Relaxed structures: I41/amd WB(001) on Pm-3m YbHg(110)

6 cells of WB(001) on 3 of YbHg(110), with [010] along [1-11]; the film is strained by +0.9% and −4.9% in the plane and +2.0% along its normal. The learned potential PET-MAD placed the film on the substrate, for up to three pairs of terminations. DFT then relaxed up to 6 Å on each side of the interface, with the rest of the substrate held and the rest of the film rigid, and the same atoms of each slab alone.

The interface (36 B, 15 Hg, 36 W and 15 Yb atoms), relaxed in r2SCAN+rVV10:
102
Lattice="3.6372 5.1437 0 -7.2743 5.1437 0 0 0 38.4" pbc="T T F"
Yb 0 0.004 6.914
Yb -3.637 5.147 6.914
Yb 0 5.147 6.914
Hg -1.822 2.576 7.115
Hg 1.815 2.576 7.115
Hg -1.822 7.719 7.115
Hg -5.453 5.148 9.591
Hg -1.816 5.148 9.591
Hg 1.821 5.148 9.591
Yb -3.639 2.573 9.73
Yb -0.001 2.573 9.73
Yb -3.639 7.716 9.73
Yb 0 0 12.374
Hg -1.819 2.572 12.374
Hg 1.819 2.572 12.374
Yb -3.637 5.144 12.374
Yb 0 5.144 12.374
Hg -1.819 7.716 12.374
Yb -3.635 2.58 15.049
Yb 0.003 2.578 15.042
Hg -1.824 5.125 14.986
Hg -5.444 5.175 14.988
Hg 1.823 5.15 14.988
Yb -3.631 7.721 15.047
Hg -1.83 2.548 17.655
Hg 1.847 2.625 17.651
Yb -7.252 5.148 17.679
Yb -3.63 5.159 17.667
Yb -0.006 5.162 17.674
Hg -1.812 7.726 17.7
B -1.182 3.5 19.859
B -6.038 6.858 19.86
B 3.056 4.322 20.048
B 0.636 6.036 20.033
B -1.791 7.753 20.033
B -3.609 5.18 20.12
W -0.894 1.348 20.381
W -3.311 3.026 20.401
W 0.949 3.866 20.378
W -5.726 4.731 20.416
W -1.494 5.629 20.413
W -3.909 7.332 20.4
W -1.188 3.466 22.275
W -3.609 5.18 22.337
W 0.632 6.037 22.312
W -6.03 6.894 22.277
W -1.791 7.751 22.339
W -4.214 9.466 22.316
B -0.881 1.323 22.975
B -3.305 3.034 22.986
B 0.936 3.893 22.975
B -5.734 4.754 22.984
B -1.485 5.606 22.984
B -3.914 7.326 22.988
B 0.332 0.469 24.046
B -2.091 2.18 24.041
B 2.146 3.037 24.043
B -0.276 4.747 24.045
B -4.519 3.894 24.069
B -2.699 6.465 24.069
W 0.027 2.609 24.765
W -2.394 4.317 24.78
W 1.846 5.18 24.779
W -4.825 6.043 24.781
W -0.573 6.894 24.783
W -3.009 8.61 24.784
W -2.094 2.179 26.584
W -4.519 3.894 26.584
W -0.275 4.751 26.584
W -6.943 5.609 26.584
W -2.7 6.466 26.584
W -5.125 8.181 26.584
B 0.028 2.609 27.287
B -2.397 4.324 27.287
B 1.847 5.181 27.287
B -4.821 6.039 27.287
B -0.578 6.896 27.287
B -3.003 8.61 27.287
B -0.881 1.323 28.373
B -3.306 3.037 28.373
B 0.937 3.895 28.373
B -5.731 4.752 28.373
B -1.488 5.609 28.373
B -3.912 7.324 28.373
W -1.184 3.466 29.037
W -3.608 5.18 29.037
W 0.635 6.038 29.037
W -6.033 6.895 29.037
W -1.79 7.752 29.037
W -4.215 9.467 29.037
W -0.882 1.323 30.892
W -3.306 3.038 30.892
W 0.937 3.895 30.892
W -5.731 4.752 30.892
W -1.488 5.61 30.892
W -3.913 7.324 30.892
B -1.185 3.466 31.391
B -3.61 5.181 31.391
B 0.633 6.038 31.391
B -6.035 6.895 31.391
B -1.791 7.753 31.391
B -4.216 9.467 31.391

The strained slab of I41/amd WB(001) alone (36 B and 36 W atoms), relaxed in r2SCAN+rVV10:
72
Lattice="3.6372 5.1437 0 -7.2743 5.1437 0 0 0 25.6" pbc="T T F"
B -1.181 3.468 7.117
B -3.606 5.182 7.117
B 0.637 6.04 7.117
B -6.031 6.897 7.117
B -1.787 7.754 7.117
B -4.212 9.469 7.117
W -0.878 1.324 7.582
W -3.303 3.039 7.582
W 0.94 3.896 7.582
W -5.728 4.753 7.582
W -1.484 5.611 7.582
W -3.909 7.325 7.582
W -1.181 3.468 9.434
W -3.606 5.182 9.434
W 0.637 6.04 9.434
W -6.031 6.897 9.434
W -1.787 7.754 9.434
W -4.212 9.469 9.434
B -0.878 1.324 10.119
B -3.303 3.039 10.119
B 0.94 3.896 10.119
B -5.728 4.753 10.119
B -1.484 5.611 10.119
B -3.909 7.325 10.119
B -2.091 2.182 11.181
B -4.515 3.896 11.181
B -0.272 4.753 11.181
B -6.94 5.611 11.181
B -2.697 6.468 11.181
B -5.121 8.183 11.181
W 0.031 2.61 11.895
W -2.394 4.325 11.895
W 1.85 5.182 11.895
W -4.818 6.04 11.895
W -0.575 6.897 11.895
W -3 8.611 11.895
W -2.091 2.182 13.708
W -4.515 3.896 13.708
W -0.272 4.753 13.708
W -6.94 5.611 13.708
W -2.697 6.468 13.708
W -5.121 8.182 13.708
B 0.031 2.611 14.41
B -2.393 4.326 14.41
B 1.85 5.183 14.41
B -4.818 6.041 14.41
B -0.575 6.898 14.41
B -2.999 8.612 14.41
B -0.878 1.325 15.497
B -3.303 3.039 15.497
B 0.941 3.897 15.497
B -5.728 4.754 15.497
B -1.484 5.611 15.497
B -3.909 7.326 15.497
W -1.18 3.468 16.16
W -3.605 5.182 16.16
W 0.638 6.04 16.16
W -6.03 6.897 16.16
W -1.786 7.754 16.16
W -4.211 9.469 16.16
W -0.878 1.325 18.015
W -3.303 3.04 18.015
W 0.94 3.897 18.015
W -5.728 4.754 18.015
W -1.484 5.612 18.015
W -3.909 7.326 18.015
B -1.182 3.468 18.515
B -3.606 5.183 18.515
B 0.637 6.04 18.515
B -6.031 6.897 18.515
B -1.788 7.755 18.515
B -4.213 9.469 18.515
